Relaxed crystal structures

CaBi2S2F4 (I4/mmm), relaxed in r2SCAN:
{"group": "I4/mmm", "cell": {"a": 3.906, "c": 19.396}, "sites": [["Ca", "2a", 0, 0, 0], ["Bi", "4e", 0, 0, 0.3451], ["S", "4e", 0, 0, 0.1995], ["F", "8g", 0, 0.5, 0.0688]]}

CaSb2Se2F4 (I4/mmm), relaxed in r2SCAN:
{"group": "I4/mmm", "cell": {"a": 3.925, "c": 19.611}, "sites": [["Ca", "2a", 0, 0, 0], ["Sb", "4e", 0, 0, 0.3481], ["Se", "4e", 0, 0, 0.1997], ["F", "8g", 0, 0.5, 0.068]]}

CaSb2S2F4 (I4/mmm), relaxed in r2SCAN:
{"group": "I4/mmm", "cell": {"a": 3.846, "c": 19.149}, "sites": [["Ca", "2a", 0, 0, 0], ["Sb", "4e", 0, 0, 0.3431], ["S", "4e", 0, 0, 0.2001], ["F", "8g", 0, 0.5, 0.0704]]}

CaBi2Se2F4 (I4/mmm), relaxed in r2SCAN:
{"group": "I4/mmm", "cell": {"a": 3.98, "c": 19.89}, "sites": [["Ca", "2a", 0, 0, 0], ["Bi", "4e", 0, 0, 0.3502], ["Se", "4e", 0, 0, 0.1993], ["F", "8g", 0, 0.5, 0.0665]]}

CaAs2S2F4 (I4/mmm), relaxed in r2SCAN:
{"group": "I4/mmm", "cell": {"a": 3.704, "c": 18.417}, "sites": [["Ca", "2a", 0, 0, 0], ["As", "4e", 0, 0, 0.3377], ["S", "4e", 0, 0, 0.202], ["F", "8g", 0, 0.5, 0.0751]]}

CaY2S2F4 (I4/mmm), relaxed in r2SCAN:
{"group": "I4/mmm", "cell": {"a": 3.796, "c": 19.058}, "sites": [["Ca", "2a", 0, 0, 0], ["Y", "4e", 0, 0, 0.347], ["S", "4e", 0, 0, 0.198], ["F", "8g", 0, 0.5, 0.0711]]}
